Relaxed surfaces of Ga2SnBeP4 (I-4)

Miller indices refer to the conventional cell with roughly a = 5.4 Å, c = 10.9 Å. A slab's termination, or an adsorbate's site, needn't be the most stable one. Unless it was free, the lattice is the bulk crystal's, which may come from another functional.

A (110) slab (3 Be, 6 Ga, 12 P and 3 Sn atoms), relaxed in r2SCAN with the first 8 atoms held:
24
Lattice="6.6559 0 0 -2.2076 6.2791 0 0 0 24.0938" pbc="T T F"
P -0.148 2.352 10.988
Ga 0 0 11.092
Sn 2.224 3.14 11.092
P 2.18 5.639 11.196
P -0.939 5.508 12.925
Be 3.328 0 13.016
Ga -1.104 3.14 13.016
P 3.372 2.198 13.106
P 2.01 5.557 7.026
P -0.157 2.581 7.111
Sn 6.443 0.188 7.579
Ga 1.948 3.325 7.643
P 3.507 2.364 9.034
Be -1.073 3.096 9.129
Ga 3.349 0 9.169
P -1.021 5.297 9.228
P 2.103 5.457 14.784
P -0.016 2.489 15.001
Sn 4.444 6.269 15.023
Ga 2.264 3.12 15.063
Be 5.273 3.321 16.42
Ga 3.039 0.244 16.452
P 3.395 2.457 16.986
P -1.119 5.379 17.057

A (100) slab (4 Be, 8 Ga, 16 P and 4 Sn atoms), relaxed in r2SCAN:
32
Lattice="5.4412 0 0 0 10.8622 0 0 0 25.1822" pbc="T T F"
P 3.483 0.712 7.201
P 1.949 9.946 7.359
Sn 4.892 5.985 8.375
Ga 0.013 10.827 8.421
Ga 2.951 2.248 8.819
Be 2.51 8.551 8.835
P 1.456 6.885 9.759
P 4.226 9.31 9.806
P 1.074 1.49 9.949
P 4.156 3.974 9.879
Ga 2.696 5.394 11.156
Sn 2.709 10.823 11.191
Be 5.38 2.745 11.272
Ga 0.066 8.081 11.314
P 1.313 3.941 12.419
P 4.202 1.419 12.595
P 3.96 6.85 12.588
P 1.408 9.372 12.763
Ga 2.655 2.65 13.868
Be 2.782 8.176 13.91
Sn 0.011 5.392 13.991
Ga 0.025 10.825 14.027
P 1.647 6.921 15.233
P 4.006 9.405 15.303
P 1.264 1.454 15.423
P 3.936 3.879 15.376
Be 0.211 3.12 16.347
Ga 5.21 7.679 16.363
Sn 3.27 0.554 16.807
Ga 2.708 5.396 16.761
P 0.772 4.515 17.823
P 4.679 6.143 17.982

A (102) slab (6 Be, 12 Ga, 24 P and 6 Sn atoms), relaxed in r2SCAN with the first 16 atoms held:
48
Lattice="5.4412 0 0 0 15.3758 0 0 0 24.168" pbc="T T F"
P 4.071 5.762 10.984
Ga 0 3.83 11.168
Ga 0 7.674 11.168
P 4.219 9.689 11.248
Be 0 11.518 11.168
P 4.091 13.255 11.179
Sn 0 15.361 11.168
P 3.943 1.987 11.262
P 1.35 11.525 12.906
Be 2.721 1.904 13.09
P 1.37 3.642 13.101
Sn 2.721 5.748 13.09
Ga 2.721 9.592 13.09
Ga 2.721 13.436 13.09
P 1.498 0.076 13.17
P 1.222 7.75 13.184
P 4.067 9.633 7.049
P 3.989 1.69 7.171
P 3.777 5.84 7.212
P 4.012 13.575 7.175
Sn 5.079 3.81 7.694
Ga 5.095 11.649 7.712
Ga 5.098 7.659 7.751
Be 5.106 15.314 7.753
P 1.356 15.368 9.058
Ga 2.739 1.895 9.187
Be 2.746 5.739 9.208
Sn 2.734 9.622 9.201
Ga 2.779 13.466 9.166
P 1.519 3.928 9.315
P 1.417 7.48 9.256
P 1.269 11.633 9.367
P 4.124 1.905 14.82
P 4.112 9.389 15.015
Ga 0.03 15.329 15.047
Ga 0.01 3.839 15.056
P 4.234 5.861 15.111
Be 0.036 7.679 15.076
Sn 0.034 11.501 15.086
P 3.969 13.508 15.1
Ga 2.361 5.861 16.513
Ga 2.358 9.566 16.535
Be 2.388 13.405 16.512
Sn 2.38 1.817 16.569
P 1.114 7.696 17.012
P 1.196 3.913 17.147
P 1.43 11.6 17.148
P 1.211 15.119 17.116

A (121) slab (5 Be, 10 Ga, 20 P and 5 Sn atoms), relaxed in r2SCAN with the first 15 atoms held:
40
Lattice="6.6559 0 0 0.0166 10.1742 0 0 0 25.9988" pbc="T T F"
P 3.18 8.743 10.934
Be 1.12 7.995 11.142
P 2.373 2.224 11.534
Sn 6.656 1.455 11.735
P 1.076 5.926 11.889
Ga 5.552 5.089 12.329
P 0.06 9.276 12.584
Ga 4.448 8.723 12.922
P 5.387 2.93 13.308
Be 3.328 2.183 13.516
P 4.597 6.585 13.908
Sn 2.224 5.816 14.11
P 3.284 0.113 14.264
Ga 1.12 9.45 14.703
P 2.268 3.463 14.958
P 2.996 8.032 7.236
P 2.499 0.035 7.651
Ga 1.318 6.587 8.098
P 1.148 4.299 8.299
Ga 0.391 0.029 8.552
Be 5.922 3.774 9.113
P 6.636 8.06 9.241
Sn 4.294 7.28 9.309
P 5.564 1.619 9.425
Ga 3.325 0.677 9.893
P 4.463 4.926 10.175
Ga 2.163 4.334 10.448
Ga 6.647 2.928 15.279
P 0.938 7.307 15.707
Be 5.514 6.583 15.938
P 0.045 0.74 16.219
Sn 4.318 10.1 16.585
P 5.521 4.51 16.672
Ga 3.387 3.556 17.13
Ga 2.529 6.919 17.376
P 4.614 7.815 17.516
Be 1.295 1.296 17.787
P 3.282 1.475 18.257
Sn 0.442 3.644 18.433
P 2.431 5.084 18.747

A (211) slab (5 Be, 10 Ga, 20 P and 5 Sn atoms), relaxed in r2SCAN with the first 15 atoms held:
40
Lattice="6.6559 0 0 -0.0166 10.1742 0 0 0 25.9537" pbc="T T F"
P 5.7 2.858 11.077
Sn 6.639 8.719 11.295
P 4.267 9.409 11.69
Ga 5.535 5.085 11.889
P 3.355 5.991 12.161
Ga 4.432 1.451 12.483
P 2.164 2.083 12.628
Be 3.311 7.992 13.076
P 1.252 8.671 13.452
Sn 2.208 4.358 13.67
P 6.491 5.048 14.065
Ga 1.104 0.724 14.264
P 5.579 1.629 14.536
Ga 6.639 7.264 14.857
P 4.371 7.896 15.003
P 5.429 4.584 7.31
P 4.354 0.575 7.79
Ga 0.564 3.235 7.751
Ga 6.61 0.851 8.069
P 3.373 7.208 8.459
Be 5.227 6.227 8.667
Sn 4.364 2.881 8.822
Ga 3.434 9.312 9.433
P 2.088 3.642 9.452
P 1.267 0.138 9.843
Ga 2.272 5.92 10.009
P 6.625 6.443 10.289
Be 1.107 2.167 10.741
Be 5.561 3.614 15.491
P 3.496 4.306 15.938
Sn 4.45 10.133 16.122
P 2.018 0.679 16.505
Ga 3.473 6.586 16.666
Ga 1.861 2.976 16.911
P 1.293 7.393 16.909
Be 0.741 9.343 17.422
P 6.394 3.427 17.628
Sn 6.392 5.853 18.003
P 5.484 9.446 18.349
P 4.605 7.422 18.703

A (114) slab (5 Be, 10 Ga, 20 P and 5 Sn atoms), relaxed in r2SCAN with the first 16 atoms held:
40
Lattice="7.6951 0 0 3.8475 9.4187 0 0 0 24.5769" pbc="T T F"
Sn 3.848 6.263 10.628
Ga 7.695 6.263 10.628
P 3.743 8.763 10.677
P 7.8 8.615 10.781
P 2.014 2.352 11.577
P 5.681 2.181 11.698
Ga 5.771 9.401 11.738
Be 9.619 9.401 11.738
Ga 3.848 3.12 12.847
Sn 7.695 3.12 12.847
P 7.591 5.619 12.895
P 3.952 5.472 13
P 9.709 8.627 13.796
P 5.681 8.456 13.916
Be 5.771 6.258 13.956
Ga 9.619 6.258 13.956
P 9.693 8.773 6.988
P 5.671 8.552 7.05
Ga 9.599 6.839 7.969
Be 5.771 6.854 8.063
P 7.807 2.407 8.296
P 3.744 2.547 8.286
Ga 0.074 0.094 8.364
Sn 3.758 0.084 8.351
Be 1.903 2.9 9.396
Ga 5.803 2.873 9.36
P 5.863 5.359 9.427
P 9.525 5.203 9.505
Sn 7.744 9.307 15.127
P 3.783 2.421 15.183
Ga 11.456 9.217 15.195
P 7.778 2.237 15.279
Be 1.896 3.23 15.732
Ga 5.827 3.396 15.797
P 9.703 5.257 16.139
P 5.757 5.684 16.111
Ga 7.857 6.439 16.732
P 10.732 8.682 17.405
P 8.503 8.558 17.463
Sn 3.755 6.175 17.861
